Relaxed structures: Fm-3m NaBr(100) on I4/mmm Rb2HgO2(001)

1 cell of NaBr(100) on 1 of Rb2HgO2(001), with [01-1] along [010]; the film is strained by −1.9% and −1.9% in the plane and +0.9% along its normal. The learned potential PET-MAD placed the film on the substrate, for up to three pairs of terminations. DFT then relaxed up to 6 Å on each side of the interface, with the rest of the substrate held and the rest of the film rigid, and the same atoms of each slab alone.

The interface (7 Br, 3 Hg, 7 Na, 6 O and 6 Rb atoms), relaxed in r2SCAN+rVV10:
29
Lattice="4.0872 0 0 0 4.0872 0 0 0 53.76" pbc="T T F"
Rb 2.05 2.052 6.633
O 0.009 0.011 7.134
Hg 0.004 0.006 9.104
O 0 0 11.072
Rb 2.044 2.044 11.475
Rb 0 0 13.833
O 2.044 2.044 14.236
Hg 2.044 2.044 16.22
O 2.044 2.044 18.204
Rb 0 0 18.606
Rb 2.044 2.044 20.965
O 0 0 21.4
Hg 4.084 0.009 23.369
O 4.081 0.019 25.341
Rb 2.038 2.06 25.667
Na 4.07 0.02 29.003
Br 2.026 2.063 29.079
Br 4.067 0.022 32.042
Na 2.023 2.065 32.049
Na 4.066 0.022 35.025
Br 2.022 2.066 35.025
Br 4.066 0.022 37.997
Na 2.022 2.066 37.997
Na 4.066 0.022 40.969
Br 2.022 2.066 40.969
Br 4.067 0.02 43.921
Na 2.03 2.067 43.961
Na 4.069 0.019 46.838
Br 2.025 2.061 46.98

The strained slab of Fm-3m NaBr(100) alone (7 Br and 7 Na atoms), relaxed in r2SCAN+rVV10:
14
Lattice="4.0872 0 0 0 4.0872 0 0 0 32" pbc="T T F"
Br 2.009 2.048 7.022
Na 4.055 0.004 7.166
Na 2.009 2.057 10.023
Br 4.058 0.016 10.07
Na 4.06 0.026 13.024
Br 2.017 2.07 13.024
Br 4.06 0.026 15.995
Na 2.017 2.07 15.995
Na 4.06 0.026 18.968
Br 2.017 2.07 18.968
Br 4.062 0.024 21.919
Na 2.024 2.071 21.959
Na 4.063 0.023 24.837
Br 2.019 2.065 24.978
